Relaxed structures from a DFT study of Mg on Al's site in ScAl7N8 (Cm)

They can include metastable forms and reference structures, such as a clean host or a free molecule. Learned potentials proposed many of the starting structures, and made any amorphous part.

A periodic cell (Al27MgN32Sc4, charge -1), relaxed in r2SCAN:
64
Lattice="-5.0116 6.3218 5.4805 5.0116 6.3218 -5.4805 -5.0257 6.3218 -5.484" pbc="T T T"
Al 0.031 11.051 -8.211
N -0.636 9.484 -7.42
Al -2.528 9.479 -7.343
Mg -2.465 12.644 -7.318
N -0.392 12.644 -7.297
Al -2.528 15.81 -7.343
Al 0.031 6.322 -5.458
N 1.985 6.323 -5.468
Sc 4.991 6.322 -5.477
Al -4.99 9.486 -5.46
N -3.038 9.488 -5.472
Sc -0.011 9.49 -5.485
N 2.061 9.503 -5.503
Al -4.99 15.803 -5.46
N -3.038 15.802 -5.471
N -3.016 12.645 -5.353
Al -2.477 7.891 -4.553
N -0.604 7.81 -4.519
Al 2.541 7.941 -4.541
N -5.604 8 -4.496
N -5.611 10.963 -4.489
Al -2.48 11.088 -4.521
N -0.585 11.157 -4.487
Al -2.48 14.201 -4.521
N -5.611 14.328 -4.489
N -5.605 17.289 -4.496
N 1.886 4.639 -2.801
Al 0.025 4.749 -2.753
Al 0.024 7.897 -2.753
N 1.886 8.006 -2.801
N -3.067 4.716 -2.745
Al -4.98 7.916 -2.73
N -3.066 7.93 -2.745
Al -4.987 11.042 -2.736
N -3.083 11.04 -2.705
Al 0.03 11.084 -2.73
Al -4.987 14.248 -2.735
N -3.083 14.249 -2.705
N -0.632 6.323 -1.958
Al -2.532 6.323 -1.853
N -5.647 9.484 -1.938
N -0.635 12.645 -1.937
Al -2.438 3.168 -1.831
N -0.532 3.153 -1.82
Al -2.439 9.478 -1.83
N -0.533 9.493 -1.82
Al -7.457 12.645 -1.827
N -5.539 12.645 -1.83
Al -2.519 12.645 -1.844
Al -4.968 6.323 0.023
N -3.004 6.323 0.027
Sc -0.016 6.323 -0.002
Sc -5.024 9.478 -0.003
N -2.951 9.464 -0.021
N -7.984 12.644 -0.009
Al -2.462 4.727 0.95
Al -2.462 7.919 0.949
Al -2.471 11.027 0.94
Al -7.488 11.077 0.929
N -5.597 7.81 0.994
N -5.616 11.158 0.963
N -3.075 4.777 2.761
Al -4.982 7.883 2.751
N -3.075 7.869 2.761

A periodic cell (Al27MgN32Sc4, charge +1), relaxed in r2SCAN:
64
Lattice="-5.0116 6.3218 5.4805 5.0116 6.3218 -5.4805 -5.0257 6.3218 -5.484" pbc="T T T"
Al 0.046 11.053 -8.217
N -0.672 9.507 -7.42
Al -2.466 9.293 -7.172
N -0.259 12.642 -7.245
Mg -2.231 12.642 -7.03
Sc 0.024 9.487 -5.475
Al -5.006 9.487 -5.444
N -3.058 9.487 -5.437
N 2.094 9.458 -5.444
Al -5.006 15.796 -5.443
N -3.057 15.797 -5.437
N -3.02 12.642 -5.241
Al 2.551 7.801 -4.634
N -0.619 7.807 -4.548
Al -2.481 7.875 -4.519
N -5.616 7.975 -4.493
N -5.596 10.953 -4.475
Al -2.474 11.067 -4.476
N -0.579 11.139 -4.484
Al -2.474 14.217 -4.474
N -5.595 14.329 -4.475
N -5.615 17.308 -4.493
N 1.754 5.43 -2.992
N 1.753 7.197 -2.995
Al -0.074 4.873 -2.771
Al -0.073 7.764 -2.771
N -3.072 4.693 -2.723
Al -4.964 7.908 -2.737
N -3.071 7.946 -2.724
Al -4.966 11.036 -2.74
N -3.066 11.001 -2.687
Al 0.027 11.059 -2.733
Al -4.967 14.247 -2.739
N -3.067 14.281 -2.686
N -0.609 12.641 -1.966
N -0.784 6.319 -1.899
N -5.683 9.454 -1.939
N -5.548 12.641 -1.857
Al -2.494 12.641 -1.919
Al -2.405 3.176 -1.805
N -0.46 3.209 -1.838
Al -2.646 6.32 -1.796
N -0.458 9.429 -1.838
Al -2.403 9.463 -1.806
Al -7.446 12.643 -1.819
Al -7.475 9.677 -1.689
N -3.038 12.64 -0.153
Sc -0.023 6.319 0.003
Sc -4.986 9.474 0.006
N -2.916 9.501 0.035
N -7.974 12.641 -0.006
Al -4.978 12.641 -0.02
Al -4.902 6.319 0.098
N -2.993 6.32 0.109
Al -2.46 11.157 0.846
N -5.631 11.154 0.933
Al -2.431 4.709 0.968
N -5.591 7.822 0.996
Al -2.43 7.931 0.969
Al -7.493 11.086 0.963
Al -4.985 7.902 2.748
N -3.078 4.748 2.771
N -3.078 7.894 2.772
Sc -5.008 6.32 5.459

A periodic cell (Al27MgN32Sc4, atomic moments summing to 0.7 μB), relaxed in r2SCAN:
64
Lattice="-5.0116 6.3218 5.4805 5.0116 6.3218 -5.4805 -5.0257 6.3218 -5.484" pbc="T T T"
Al 0.029 11.013 -8.222
N -0.635 9.475 -7.409
Al -2.527 9.463 -7.33
Mg -2.502 12.641 -7.334
N -0.361 12.641 -7.278
N -2.969 6.319 -5.481
N 1.982 6.32 -5.456
Sc 4.992 6.319 -5.477
Al -4.992 9.486 -5.453
N -3.037 9.479 -5.46
Sc -0.012 9.475 -5.473
N 2.062 9.501 -5.492
Sc -5.02 12.641 -5.476
Al -4.991 15.797 -5.452
N -3.037 15.803 -5.46
Al 0.028 6.32 -5.448
N -2.956 12.641 -5.35
N -0.605 7.803 -4.496
Al -2.48 7.882 -4.546
Al 2.54 7.936 -4.541
N -5.606 7.999 -4.492
N -5.601 10.969 -4.483
Al -2.472 11.061 -4.5
N -0.58 11.151 -4.477
Al -2.472 14.221 -4.5
N -5.6 14.314 -4.482
N -5.606 17.284 -4.492
N 1.902 4.629 -2.793
N 1.902 8.01 -2.792
N -3.068 4.728 -2.726
Al 0.033 4.743 -2.742
Al -4.982 7.948 -2.742
N -3.068 7.911 -2.726
Al 0.033 7.896 -2.742
Al -4.986 11.047 -2.722
N -3.081 11.034 -2.695
Al 0.032 11.081 -2.717
Al -4.986 14.236 -2.722
N -3.081 14.249 -2.695
N -0.601 6.319 -1.942
N -5.646 9.486 -1.929
N -0.636 12.641 -1.932
Al -2.438 3.164 -1.815
N -0.527 3.155 -1.814
Al -2.493 6.32 -1.841
Al -7.537 9.498 -1.85
Al -2.437 9.475 -1.815
N -0.526 9.483 -1.814
Al -7.457 12.641 -1.82
N -5.54 12.641 -1.816
Al -2.518 12.641 -1.83
N -2.998 6.319 0.022
Sc -5.023 9.485 0.008
N -2.949 9.46 -0.011
Al -4.964 6.319 0.072
Al -2.472 11.025 0.939
Al -7.491 11.078 0.936
Al -2.457 4.72 0.958
N -5.591 7.81 1.003
Al -2.457 7.919 0.958
N -5.616 11.158 0.984
N -3.072 4.774 2.765
Al -4.979 7.88 2.763
N -3.072 7.864 2.764

A periodic cell (Al27MgN32Sc4, charge -1), relaxed in r2SCAN:
64
Lattice="-5.0116 6.3218 5.4805 5.0116 6.3218 -5.4805 -5.0257 6.3218 -5.484" pbc="T T T"
Al 0.019 11.038 -8.199
N -0.645 9.471 -7.424
Al -2.523 9.478 -7.326
Al -2.455 12.642 -7.307
N -0.539 12.642 -7.301
Al -2.523 15.806 -7.327
Mg 0.021 6.32 -5.468
N 2.156 6.321 -5.468
Al -4.988 9.473 -5.459
N -3.049 9.486 -5.474
Sc -0.012 9.472 -5.479
N 2.069 9.472 -5.478
Sc -5.031 12.642 -5.474
N -2.959 12.641 -5.481
Al -4.987 15.812 -5.458
N -3.048 15.797 -5.474
Al -2.483 7.891 -4.528
Al 2.571 7.91 -4.533
N -5.58 8.004 -4.475
N -5.61 10.954 -4.521
Al -2.469 11.07 -4.542
N -0.59 11.158 -4.506
Al -2.469 14.212 -4.543
N -5.611 14.331 -4.521
N -5.58 17.28 -4.474
N -0.639 7.915 -4.423
Al -5.003 11.05 -2.757
Al -5.003 14.234 -2.758
N -3.093 4.726 -2.704
Al 0.02 4.744 -2.722
N 1.936 4.754 -2.72
Al -4.993 7.924 -2.719
N -3.094 7.914 -2.703
Al 0.019 7.897 -2.721
N 1.936 7.886 -2.72
N -3.083 11.046 -2.733
Al 0.025 11.075 -2.747
N -3.083 14.239 -2.733
N -5.587 12.642 -1.971
N -0.611 12.641 -1.97
N -0.624 6.32 -1.922
N -5.657 9.491 -1.944
N -0.526 3.141 -1.806
Al -2.44 3.154 -1.823
Al -2.509 6.32 -1.838
Al -2.441 9.487 -1.822
N -0.526 9.5 -1.806
Al -7.463 12.642 -1.845
Al -2.496 12.642 -1.846
Al -4.985 6.32 0.025
N -3.03 6.32 0.02
Sc -5.024 9.49 0.001
N -2.944 9.49 0.002
N -7.985 12.642 -0.008
Sc -0.053 12.642 -0.007
Al -2.462 4.718 0.942
Al -2.463 7.923 0.941
Al -2.441 11.052 0.947
N -5.602 7.803 0.976
Al -7.494 11.071 0.952
N -5.651 11.049 1.057
N -3.087 4.743 2.746
Al -4.986 7.887 2.734
N -3.087 7.897 2.746

A periodic cell (Al27MgN32Sc4, charge +1), relaxed in r2SCAN:
64
Lattice="-5.0116 6.3218 5.4805 5.0116 6.3218 -5.4805 -5.0257 6.3218 -5.484" pbc="T T T"
Al 0.036 11.046 -8.164
N -0.602 9.471 -7.352
Al -2.499 9.472 -7.332
Al -2.431 12.644 -7.293
N -0.536 12.645 -7.303
N -2.965 9.431 -5.455
N 1.965 9.423 -5.486
Al -4.953 9.462 -5.481
N -2.929 12.645 -5.468
Al -4.953 15.827 -5.481
N -2.964 15.858 -5.455
Sc -0.12 9.286 -5.402
Sc -5.014 12.644 -5.327
Al -2.441 11.059 -4.554
N -0.556 11.08 -4.559
Al -2.44 14.23 -4.554
Al -2.622 7.767 -4.526
Al 2.615 7.927 -4.527
N -5.547 8.025 -4.459
N -5.642 10.889 -4.54
N -5.641 14.4 -4.539
N -5.547 17.264 -4.458
N -0.711 5.448 -4.341
N -0.711 7.196 -4.341
Al -5.006 11.019 -2.801
N -3.083 11.048 -2.76
Al 0.061 11.055 -2.788
N -3.083 14.242 -2.76
Al -5.007 14.27 -2.8
N -3.079 4.748 -2.691
N 1.94 4.761 -2.724
Al -4.975 7.921 -2.684
N -3.079 7.898 -2.691
N 1.94 7.885 -2.724
Al 0.039 4.853 -2.617
Al 0.039 7.791 -2.617
N -5.603 12.644 -2.082
N -0.571 12.644 -2.081
Al -2.416 12.645 -1.953
N -0.532 3.179 -1.868
Al -7.509 9.495 -1.852
N -5.613 9.497 -1.872
N -0.531 9.466 -1.867
Al -7.494 12.645 -1.888
Al -2.474 3.153 -1.826
Al -2.509 6.323 -1.773
Al -2.473 9.492 -1.826
N -0.62 6.323 -1.737
Mg -4.673 12.644 -0.329
N -8.133 12.645 -0.094
Sc -0.19 12.644 -0.054
Al -4.983 6.323 0.013
N -3.051 6.323 0.048
N -3.046 9.544 -0.005
N -2.686 12.645 -0.045
Sc -5.131 9.681 0.079
Al -2.503 4.691 0.917
N -5.567 7.887 0.921
Al -2.502 7.954 0.917
Al -2.396 11.041 0.954
Al -7.635 11.2 0.955
N -3.069 4.719 2.728
Al -4.95 7.912 2.692
N -3.069 7.926 2.728

A periodic cell (Al27MgN32Sc4, atomic moments summing to 0.8 μB), relaxed in r2SCAN:
64
Lattice="-5.0116 6.3218 5.4805 5.0116 6.3218 -5.4805 -5.0257 6.3218 -5.484" pbc="T T T"
Al 0.028 11.049 -8.202
N -0.63 9.478 -7.428
Al -2.519 9.48 -7.336
Al -2.444 12.644 -7.308
N -0.533 12.645 -7.306
N 2.184 6.323 -5.481
Sc -0.043 9.435 -5.483
Al -4.975 9.471 -5.465
N -3.025 9.485 -5.477
N 2.035 9.461 -5.483
N -2.956 12.644 -5.485
Al -4.975 15.818 -5.464
N -3.025 15.804 -5.477
Sc -5.032 12.644 -5.449
Al -2.531 7.877 -4.524
Al 2.584 7.913 -4.538
N -5.571 8.011 -4.479
N -5.618 10.94 -4.53
Al -2.461 11.079 -4.547
N -0.578 11.141 -4.524
Al -2.461 14.21 -4.547
N -5.618 14.348 -4.53
N -5.571 17.278 -4.479
N -0.658 7.828 -4.395
Al -4.992 11.051 -2.776
Al 0.036 11.078 -2.759
Al -4.992 14.238 -2.776
N -3.088 4.734 -2.699
Al 0.037 4.758 -2.68
N 1.942 4.758 -2.725
Al -4.983 7.918 -2.722
N -3.088 7.912 -2.699
Al 0.036 7.887 -2.681
N 1.942 7.887 -2.725
N -3.077 11.049 -2.742
N -3.077 14.24 -2.742
N -5.582 12.644 -1.993
N -0.601 12.645 -1.996
N -0.623 6.323 -1.902
Al -7.53 9.487 -1.855
N -5.64 9.489 -1.946
Al -7.463 12.644 -1.861
Al -2.478 12.644 -1.866
N -0.53 3.144 -1.817
Al -2.451 3.153 -1.823
Al -2.509 6.323 -1.822
Al -2.45 9.492 -1.823
N -0.528 9.502 -1.817
Mg -4.92 12.645 -0.061
Al -4.978 6.323 0.018
N -3.03 6.323 0.026
Sc -5.055 9.535 -0.001
N -2.977 9.507 -0.002
N -7.995 12.645 -0.024
Sc -0.082 12.645 -0.024
Al -2.475 4.71 0.93
Al -2.475 7.934 0.93
Al -2.428 11.054 0.943
N -5.59 7.827 0.956
Al -7.544 11.091 0.956
N -5.671 11.141 1.087
N -3.079 4.74 2.738
Al -4.976 7.889 2.721
N -3.079 7.905 2.738

A periodic cell (Al27MgN32Sc4, charge -1), relaxed in r2SCAN:
64
Lattice="-5.0116 6.3218 5.4805 5.0116 6.3218 -5.4805 -5.0257 6.3218 -5.484" pbc="T T T"
Al 0.014 11.036 -8.2
N -0.641 9.458 -7.432
Al -2.52 9.483 -7.336
Al -2.44 12.627 -7.296
N -0.567 12.521 -7.23
Sc -5.019 6.326 -5.484
Al 0.022 6.324 -5.469
N 1.965 6.314 -5.469
Al -4.992 9.481 -5.476
N -3.031 9.49 -5.476
Sc -0.023 9.499 -5.495
N 2.042 9.499 -5.492
N -2.976 12.648 -5.469
N -3.055 15.805 -5.451
Al -4.997 15.811 -5.445
Al 2.541 7.921 -4.552
N -5.649 7.996 -4.624
N -0.56 7.818 -4.51
Al -2.452 7.893 -4.532
N -5.604 10.968 -4.496
Al -2.477 11.082 -4.532
N -0.599 11.145 -4.464
Al -2.471 14.211 -4.537
N -5.613 14.317 -4.498
N -5.609 17.295 -4.483
N -3.079 4.73 -2.728
Al 0.03 4.764 -2.744
N 1.929 4.751 -2.733
Mg -5.006 7.912 -2.726
N -2.956 7.921 -2.73
Al 0.021 7.887 -2.735
N 1.945 7.888 -2.719
Al -4.996 11.052 -2.725
N -3.083 11.055 -2.722
Al 0.026 11.087 -2.721
Al -4.987 14.242 -2.744
N -3.08 14.241 -2.723
N -0.609 6.314 -1.934
N -5.695 9.594 -1.87
N -0.633 12.647 -1.936
Al -2.438 3.168 -1.829
N -0.524 3.175 -1.847
Al -2.504 6.332 -1.848
Al -7.536 9.499 -1.834
Al -2.428 9.478 -1.832
N -0.503 9.494 -1.809
Al -7.455 12.647 -1.835
Al -2.512 12.646 -1.838
N -5.542 12.665 -1.84
Al -4.993 6.299 0.033
N -3.025 6.32 0.02
Sc -0.013 6.32 0.002
Sc -5.02 9.486 -0.004
N -2.938 9.486 -0.005
N -7.947 12.649 -0.009
Al -2.463 4.725 0.947
Al -2.469 7.92 0.94
Al -7.479 11.08 0.942
Al -2.461 11.051 0.942
N -5.605 7.799 0.984
N -5.601 11.167 0.985
Al -4.995 7.885 2.744
N -3.087 4.768 2.752
N -3.085 7.89 2.752

A periodic cell (Al27MgN32Sc4, charge +1), relaxed in r2SCAN:
64
Lattice="-5.0116 6.3218 5.4805 5.0116 6.3218 -5.4805 -5.0257 6.3218 -5.484" pbc="T T T"
Al 0.025 10.961 -8.198
N -0.634 9.405 -7.422
Al -2.648 15.756 -7.428
Al -2.51 9.451 -7.328
Al -2.457 12.579 -7.291
N -0.584 12.402 -7.178
N -3.04 6.343 -5.456
Sc -0.041 9.525 -5.482
N 2.03 9.515 -5.472
N -2.938 12.645 -5.453
Al -4.95 15.847 -5.459
N -2.952 15.805 -5.522
N 2.057 6.362 -5.435
Sc -5.131 6.492 -5.351
N -3.034 9.486 -5.45
Al -4.97 9.626 -5.431
Al 0.02 12.599 -5.406
N -0.537 7.791 -4.551
N -5.614 11.122 -4.578
Al -2.416 7.887 -4.543
Al -2.46 11.089 -4.511
Al -2.445 14.208 -4.535
N -5.619 14.38 -4.502
N -5.58 17.349 -4.513
Al 2.41 7.986 -4.449
N -0.599 11.163 -4.398
N -5.738 8.421 -4.053
Al -4.978 11.076 -2.864
Al 0.051 4.689 -2.763
N -3.066 4.692 -2.74
N 1.942 4.701 -2.74
Al -0.065 7.845 -2.743
N 1.833 7.816 -2.684
N -2.802 7.88 -2.711
N -3.088 11.039 -2.7
Al 0.037 11.1 -2.668
Al -4.994 14.198 -2.744
N -3.074 14.216 -2.73
Mg -4.733 7.608 -2.551
N -5.767 9.305 -2.534
N -0.584 6.231 -1.968
Al -2.448 3.136 -1.81
N -0.525 3.117 -1.77
Al -2.427 6.253 -1.83
Al -2.389 9.477 -1.819
N -0.483 9.49 -1.794
Al -7.491 12.629 -1.808
N -5.551 12.564 -1.819
Al -2.49 12.644 -1.828
N -0.598 12.669 -1.844
Sc -5.116 9.459 -0.187
Sc 0.037 6.429 -0.056
N -3.044 6.34 -0.002
N -3.032 9.495 -0.03
Al -4.936 12.62 0.011
Al -2.473 4.776 0.928
Al -2.488 7.934 0.929
Al -2.47 11.031 0.94
Al -7.482 11.087 0.929
N -5.574 11.093 0.926
N -5.561 7.855 0.969
N -3.081 4.763 2.746
Al -4.961 7.885 2.757
N -3.066 7.867 2.754

A periodic cell (Al27MgN32Sc4, atomic moments summing to 0.7 μB), relaxed in r2SCAN:
64
Lattice="-5.0116 6.3218 5.4805 5.0116 6.3218 -5.4805 -5.0257 6.3218 -5.484" pbc="T T T"
Al 0.012 11.023 -8.205
N -0.645 9.455 -7.435
Al -2.524 9.482 -7.333
Al -2.441 12.632 -7.297
Al -2.537 15.821 -7.319
N -0.552 12.517 -7.225
N -2.942 6.328 -5.488
Al 0.02 6.32 -5.47
N 1.974 6.319 -5.468
Al -4.993 9.49 -5.479
N -3.029 9.492 -5.474
Sc -0.025 9.498 -5.499
N 2.047 9.498 -5.488
N -2.969 12.647 -5.472
N -3.044 15.808 -5.455
Al -4.997 15.809 -5.445
Al -2.454 7.893 -4.555
Al 2.54 7.924 -4.55
N -5.64 8.003 -4.618
N -0.561 7.816 -4.507
N -5.604 10.975 -4.498
Al -2.475 11.082 -4.53
N -0.596 11.143 -4.465
Al -2.476 14.21 -4.534
N -5.609 14.314 -4.499
N -5.61 17.293 -4.487
N -3.08 4.725 -2.727
Al 0.027 4.759 -2.749
N 1.933 4.757 -2.726
Mg -5.019 7.901 -2.726
N -2.929 7.916 -2.725
Al 0.024 7.889 -2.737
N 1.949 7.888 -2.72
Al -4.993 11.068 -2.732
N -3.083 11.056 -2.72
Al 0.024 11.089 -2.723
Al -4.987 14.239 -2.742
N -3.08 14.242 -2.723
N -0.62 6.317 -1.946
N -5.693 9.593 -1.89
N -0.633 12.647 -1.938
Al -2.439 3.163 -1.827
N -0.523 3.177 -1.845
Al -2.516 6.308 -1.832
Al -2.425 9.498 -1.817
N -0.5 9.49 -1.811
Al -7.458 12.648 -1.833
Al -2.512 12.649 -1.841
N -5.543 12.663 -1.836
Al -4.991 6.298 0.045
N -3.024 6.321 0.025
Sc -0.013 6.324 -0.007
Sc -5.03 9.482 -0.009
N -2.948 9.486 -0.001
Al -2.466 4.726 0.95
Al -2.469 7.921 0.945
Al -7.48 11.085 0.941
Al -2.468 11.051 0.945
N -5.604 7.802 0.988
N -5.598 11.161 0.981
Al -4.993 7.887 2.749
N -3.085 4.766 2.754
N -3.083 7.891 2.755
Sc -5.012 6.325 5.476

A periodic cell (Al55MgN64Sc8, charge -1), relaxed in r2SCAN:
128
Lattice="-10.0372 -6.3218 -0.0035 10.0372 -6.3218 0.0035 0.0141 -6.3218 10.9645" pbc="T T T"
N -2.944 -9.484 0.004
Al 0.034 -9.488 0.028
N 1.971 -9.483 0.011
Sc 5.01 -9.477 0.004
Mg -4.983 -6.322 0.011
N -2.842 -6.322 0.016
Sc -0.086 -6.322 0
N 2.022 -6.322 0.005
Al 5.039 -6.322 0.033
N 6.993 -6.322 0.023
N -2.944 -3.16 0.004
Al 0.033 -3.156 0.028
N 1.971 -3.161 0.011
Sc 5.01 -3.167 0.004
Al -2.465 -11.051 0.944
Al 2.533 -7.887 0.945
Al 7.572 -7.914 0.947
Al 2.533 -4.757 0.944
Al 2.565 -11.066 0.956
N -0.581 -10.98 0.989
N -0.559 -8.021 1.01
Al -7.472 -7.9 0.952
Al -2.445 -7.918 0.95
N 4.42 -7.798 0.993
N 4.42 -4.845 0.993
Al -2.445 -4.726 0.95
N -0.558 -4.623 1.01
N -0.582 -1.663 0.988
N -5.633 -7.922 1.054
N -5.633 -4.721 1.054
Al -10.01 -7.918 2.747
N -3.085 -11.077 2.755
N 1.927 -11.05 2.769
Al 0.027 -11.047 2.751
N -8.111 -7.915 2.765
Al -4.988 -7.896 2.756
N -3.073 -7.889 2.764
Al 0.038 -7.926 2.759
N 1.943 -7.919 2.769
Al 5.039 -7.887 2.75
N 6.953 -7.889 2.759
N -3.073 -4.755 2.764
Al 5.039 -4.756 2.75
Al -4.988 -4.747 2.756
Al 0.038 -4.717 2.76
N 1.943 -4.725 2.769
Al 2.51 -12.644 3.641
Al -2.512 -9.482 3.642
N -0.629 -9.487 3.552
Al 7.526 -9.483 3.645
N -5.643 -6.322 3.553
Al 2.514 -6.322 3.647
N 4.396 -6.322 3.555
N -0.629 -3.156 3.552
Al -2.443 -12.644 3.656
N -0.528 -12.643 3.664
Al -7.45 -9.478 3.658
N -5.535 -9.489 3.684
Al 2.587 -9.488 3.662
N 4.502 -9.476 3.687
Al -2.437 -6.322 3.657
N -0.516 -6.322 3.67
N -2.952 -12.643 5.48
Al 0.036 -12.643 5.508
N 1.989 -12.643 5.501
Sc 5.021 -12.643 5.485
N -7.971 -9.481 5.48
Al -4.978 -9.476 5.511
N -3.024 -9.48 5.5
Sc -0.002 -9.48 5.484
N 2.066 -9.484 5.483
Al 5.059 -9.489 5.515
N 7.013 -9.485 5.504
Sc 10.035 -9.485 5.487
N -2.946 -6.322 5.483
Al 0.037 -6.322 5.518
N 1.99 -6.322 5.503
Sc 5.011 -6.321 5.491
Al -2.463 -14.209 6.427
Al 2.557 -14.239 6.429
Al -2.462 -11.077 6.428
Al 7.571 -11.079 6.436
Al -7.48 -11.044 6.428
N -5.6 -10.953 6.449
Al 2.557 -11.048 6.429
Al -2.466 -7.886 6.433
Al 2.558 -7.92 6.432
N -0.579 -14.132 6.464
N -0.579 -11.155 6.464
N 4.44 -10.974 6.476
N -5.598 -7.99 6.472
N 4.437 -8.011 6.452
N -0.584 -7.807 6.476
N -0.584 -4.836 6.476
N -3.069 -14.24 8.234
Al 0.044 -14.208 8.223
N 1.948 -14.213 8.236
Al -10.004 -11.081 8.232
N -8.105 -11.072 8.232
Al -4.988 -11.05 8.21
Al 0.044 -11.078 8.223
N 1.948 -11.075 8.236
N -3.069 -11.047 8.234
Al 5.047 -11.041 8.239
N 6.96 -11.049 8.247
Al -4.99 -7.923 8.235
N -3.077 -7.917 8.244
Al 0.033 -7.884 8.235
N 1.932 -7.894 8.236
Al 5.05 -7.915 8.213
N -5.564 -12.644 8.993
N -0.596 -12.644 8.995
N -5.644 -9.489 9.019
N 4.393 -9.476 9.022
N -0.626 -6.322 9.033
Al -2.434 -15.799 9.144
N -0.517 -15.802 9.143
Al 2.514 -15.809 9.126
Al -7.432 -12.644 9.119
Al -2.483 -12.644 9.121
N 4.492 -12.643 9.15
Al 7.527 -12.643 9.134
Al -2.434 -9.488 9.144
N -0.517 -9.485 9.143
Al 2.514 -9.479 9.126
Al 2.568 -12.644 9.152
Sc -10.004 -12.644 10.957
N -7.933 -12.644 10.959

A periodic cell (Al55MgN64Sc8, atomic moments summing to 0.8 μB), relaxed in r2SCAN:
128
Lattice="-10.0372 -6.3218 -0.0035 10.0372 -6.3218 0.0035 0.0141 -6.3218 10.9645" pbc="T T T"
N -2.969 -9.474 0.002
Al 0.038 -9.49 0.031
N 1.992 -9.491 0.018
Sc -5.043 -9.447 0.007
N -2.836 -6.323 0.007
Sc -0.062 -6.322 -0.001
N 2.045 -6.322 0.004
Al 5.051 -6.323 0.03
N 7.006 -6.322 0.02
Sc -5.044 -3.199 0.008
N -2.969 -3.17 0.002
Al 0.038 -3.153 0.031
N 1.993 -3.152 0.018
Al -2.477 -11.043 0.944
Al -2.431 -7.915 0.949
Al 2.544 -7.885 0.944
Al 7.56 -7.923 0.948
Al 2.544 -4.759 0.945
Al -2.432 -4.73 0.948
Al 2.504 -11.087 0.967
N -0.588 -10.974 0.991
N -0.552 -8.02 1.003
Al -7.534 -7.878 0.964
N 4.436 -7.821 0.981
N 4.437 -4.824 0.98
N -0.552 -4.623 1.003
N -0.587 -1.669 0.99
N -5.665 -7.825 1.081
N -5.665 -4.822 1.08
Al -4.988 -11.078 2.743
Al 5.049 -7.888 2.747
N -3.08 -11.076 2.757
N 1.916 -11.055 2.775
Al 0.015 -11.048 2.757
Al -10.023 -7.916 2.754
N -8.122 -7.91 2.772
Al -4.97 -7.879 2.797
N -3.069 -7.884 2.762
Al 0.048 -7.928 2.756
N 1.955 -7.92 2.764
N 6.957 -7.89 2.761
Al -4.97 -4.765 2.796
N -3.069 -4.761 2.762
Al 0.048 -4.715 2.756
N 1.955 -4.724 2.764
N 4.4 -6.322 3.539
Al -2.506 -9.482 3.644
N -0.627 -9.483 3.551
Al 7.531 -9.484 3.647
N -5.648 -6.322 3.576
Al 2.518 -6.322 3.645
N -0.627 -3.16 3.55
Al -2.446 -12.644 3.663
N -0.535 -12.643 3.669
Al 2.499 -12.643 3.658
Al -7.456 -9.476 3.658
N -5.536 -9.482 3.667
Al 2.582 -9.489 3.662
N 4.502 -9.484 3.67
Al -2.419 -6.322 3.662
N -0.502 -6.322 3.662
N -2.955 -12.644 5.485
Al 0.033 -12.643 5.515
N 1.986 -12.643 5.51
Sc 5.025 -12.643 5.51
N -7.968 -9.477 5.478
Al -4.973 -9.473 5.508
N -3.024 -9.48 5.498
Sc 0 -9.481 5.481
N 2.07 -9.488 5.481
Al 5.064 -9.492 5.511
N 7.014 -9.486 5.502
Sc 10.037 -9.484 5.484
N -2.942 -6.322 5.484
Al 0.045 -6.322 5.514
N 2 -6.322 5.501
Sc 5.009 -6.322 5.485
Al -2.458 -14.21 6.426
Al 2.56 -14.239 6.431
Al -2.458 -11.078 6.427
Al 7.582 -11.077 6.433
Al -7.477 -11.042 6.422
Al 2.56 -11.048 6.432
N -5.596 -10.948 6.442
N 4.442 -8.016 6.445
Al -2.456 -7.888 6.429
Al 2.561 -7.923 6.426
N -0.575 -14.135 6.469
N -0.575 -11.152 6.469
N 4.443 -10.968 6.481
N -5.594 -7.997 6.477
N -0.576 -7.807 6.471
N -0.576 -4.836 6.471
N -3.063 -14.241 8.234
Al 0.051 -14.212 8.225
N 1.958 -14.217 8.242
Al -10.002 -11.079 8.226
N -8.1 -11.07 8.229
Al -4.977 -11.054 8.196
Al 0.051 -11.076 8.226
N 1.958 -11.071 8.242
N 6.963 -11.05 8.243
N -3.063 -11.048 8.235
Al 5.056 -11.042 8.241
Al -4.981 -7.923 8.237
N -3.074 -7.915 8.239
Al 0.035 -7.886 8.23
N 1.937 -7.896 8.232
Al 5.06 -7.912 8.2
N -5.567 -12.644 8.982
N -0.58 -12.644 8.998
N -5.627 -9.492 9.033
N 4.41 -9.474 9.037
N -0.623 -6.322 9.021
Al -2.434 -15.802 9.141
Al 2.52 -15.812 9.123
Al -7.438 -12.644 9.108
Al -2.46 -12.645 9.109
Al 2.58 -12.644 9.148
Al 7.533 -12.644 9.127
Al -2.435 -9.485 9.142
Al 2.519 -9.476 9.123
N -0.513 -15.804 9.15
N 4.503 -12.644 9.15
N -0.513 -9.483 9.151
N -7.96 -12.644 10.949
Mg -4.899 -12.644 10.895
Sc 10.032 -12.643 10.958
